Relaxed structures from a DFT study of interstitial W in GaAlAs2 (P-4m2)

They can include metastable forms and reference structures, such as a clean host or a free molecule. Learned potentials proposed many of the starting structures, and made any amorphous part.

A periodic cell (Al12As24Ga12W, charge +4, net moment 2 μB), relaxed in DD-RSH-CAM:
49
Lattice="-4.0142 -8.0284 -5.6691 4.0142 -8.0284 5.6691 -8.0284 4.0142 5.6691" pbc="T T T"
Al -2.014 -10.021 -2.817
Al -6.118 -6.012 -2.738
Al -1.974 -6.04 -2.658
As -2.043 -12.043 -1.455
As -2.01 -8.069 -1.382
As -5.985 -8.045 -1.442
As -5.975 -3.976 -1.424
As -2.014 -3.998 -1.392
Ga -0.09 -11.864 -0.053
Ga -4.022 -8.028 0.012
Ga -0.013 -8.015 0.033
Ga -7.943 -4.153 -0.027
Ga -0.013 -4.05 0.026
Ga -3.997 -4.03 0.042
Ga -0.131 -0.145 0.004
As 0.002 -14.054 1.429
As -4.001 -10.034 1.42
As -8.054 -6.077 1.436
As -3.965 -6.042 1.425
As 0.007 -6.032 1.447
As -8.046 -2.001 1.445
As -3.999 -2.012 1.415
As -0.008 -10.009 1.477
As 0.003 -2.054 1.459
Al -6.026 -10.037 2.704
Al -5.993 -5.9 2.702
Al -2.035 -10.018 2.839
Al -1.986 -6.004 2.85
Al -2.013 -2.018 2.841
Al 1.995 -10.059 2.859
Al -5.882 -2.02 2.917
As -6.037 -12.075 4.221
As -6.03 -7.979 4.229
As -1.97 -8.027 4.23
As 1.968 -8.025 4.206
As -2.008 -4.008 4.232
As -6.046 -4.045 4.27
As -6.051 0.013 4.257
Ga -3.923 -7.885 5.644
Ga -3.99 -3.996 5.641
Ga -3.987 -0.018 5.625
W -6.034 -10.043 5.661
Ga 0.004 -8.036 5.689
Ga -0.023 -3.983 5.65
As -4.041 -5.97 7.124
As 0.044 -5.989 7.055
As -4.041 -2 7.073
Al -1.978 -6.149 8.379
Al -6.018 -2.001 8.493

A periodic cell (Al12As24Ga12W, charge -2, net moment 2 μB), relaxed in DD-RSH-CAM:
49
Lattice="-4.0142 -8.0284 -5.6691 4.0142 -8.0284 5.6691 -8.0284 4.0142 5.6691" pbc="T T T"
Al -2.034 -10.058 -2.849
Al -6.151 -5.927 -2.739
As -2.003 -8.036 -1.466
As -2.019 -4.12 -1.497
As -2.069 -12.055 -1.434
As -6.004 -7.999 -1.434
As -6.119 -3.977 -1.259
Ga -0.086 -11.983 0.025
Ga -8.014 -8.02 -0.011
Ga -3.974 -8.003 -0.003
Ga -0.026 -8.013 0.014
Ga -11.81 -4.062 0.034
Ga -0.041 -4.053 -0.035
Ga -3.989 -3.988 -0.044
Ga -4.049 -12.035 0.064
Ga -8.158 -4.006 0.263
As -4.023 -9.979 1.428
As -3.998 -5.99 1.42
As 0.021 -6.011 1.442
As -0.022 -2.073 1.413
As -3.986 -2 1.412
As -0.2 -13.913 1.475
As -0.036 -10.003 1.458
As -8.003 -6.098 1.494
As -7.98 -1.64 1.527
Al -10.107 -2.121 2.669
Al -6.03 -10.035 2.847
Al -1.994 -5.998 2.831
Al -5.991 -2.038 2.819
Al -1.998 -1.993 2.836
Al -2.05 -10.076 2.885
Al 1.976 -10.076 2.861
Al 2.028 -6.072 2.879
Al -5.99 -6.013 2.851
As -5.52 -12.138 3.784
As -6.06 -7.987 4.243
As -1.932 -8.015 4.204
As 2.141 -8.087 4.276
As -6.032 -4.015 4.257
As -2.023 -3.995 4.255
As -6.024 -0.064 4.257
W -6.002 -10.34 5.639
Ga 0.101 -8.026 5.645
Ga -3.956 -7.899 5.578
Ga -4.02 -3.964 5.701
As -0.07 -6.061 7.093
As -4.101 -5.984 7.058
As -4.024 -1.968 7.103
Al -2.127 -6.14 8.464

A periodic cell (Al12As24Ga12W, charge -1, net moment 1 μB), relaxed in DD-RSH-CAM:
49
Lattice="-4.0142 -8.0284 -5.6691 4.0142 -8.0284 5.6691 -8.0284 4.0142 5.6691" pbc="T T T"
Al -5.984 -6.081 -2.841
Al -1.987 -5.953 -2.753
Al -2.012 -10.089 -2.733
As -5.954 -4.027 -1.479
As -2.014 -12.091 -1.366
As -5.999 -8.03 -1.389
As -1.986 -8.007 -1.442
As -1.989 -3.965 -1.366
Ga -7.938 -4.024 -0.11
Ga -3.959 -8.029 0.029
Ga -0.002 -8.02 0.031
Ga -4.006 -4.002 0.05
W -10.028 -4.013 1.337
As -4.021 -10.051 1.425
As 0.009 -10.054 1.414
As -8.096 -6.059 1.441
As -4.037 -6.006 1.444
As -0.007 -5.992 1.423
As -8.069 -1.98 1.414
As 0.058 -14.031 1.461
As -4.015 -2.014 1.472
As 0.03 -2.006 1.467
Al -6.03 -10.056 2.813
Al -2.004 -10.016 2.816
Al -6.071 -5.986 2.82
Al -2.012 -6.019 2.833
Al -6.065 -2.042 2.831
Al -1.977 -1.98 2.865
As -6.033 -12.052 4.174
As -6.037 -8.027 4.181
As -1.996 -8.026 4.238
As 1.956 -8.032 4.188
As -2.017 -4.015 4.234
As -6.028 -0.009 4.199
As -6.033 -4.019 4.258
Ga -4.044 -8.043 5.625
Ga 3.926 -8.031 5.585
Ga -4.039 0.009 5.646
Ga -7.99 -8.054 5.669
Ga 0.001 -8.049 5.698
Ga -4.014 -4.024 5.677
Ga -0.033 -4.035 5.701
Ga -7.98 0.038 5.688
As -4.005 -6.05 7.067
As 0.015 -6.043 7.102
As -4.021 -2.001 7.067
Al -6.006 -6.043 8.484
Al -2 -6.024 8.485
Al -6.019 -1.988 8.487
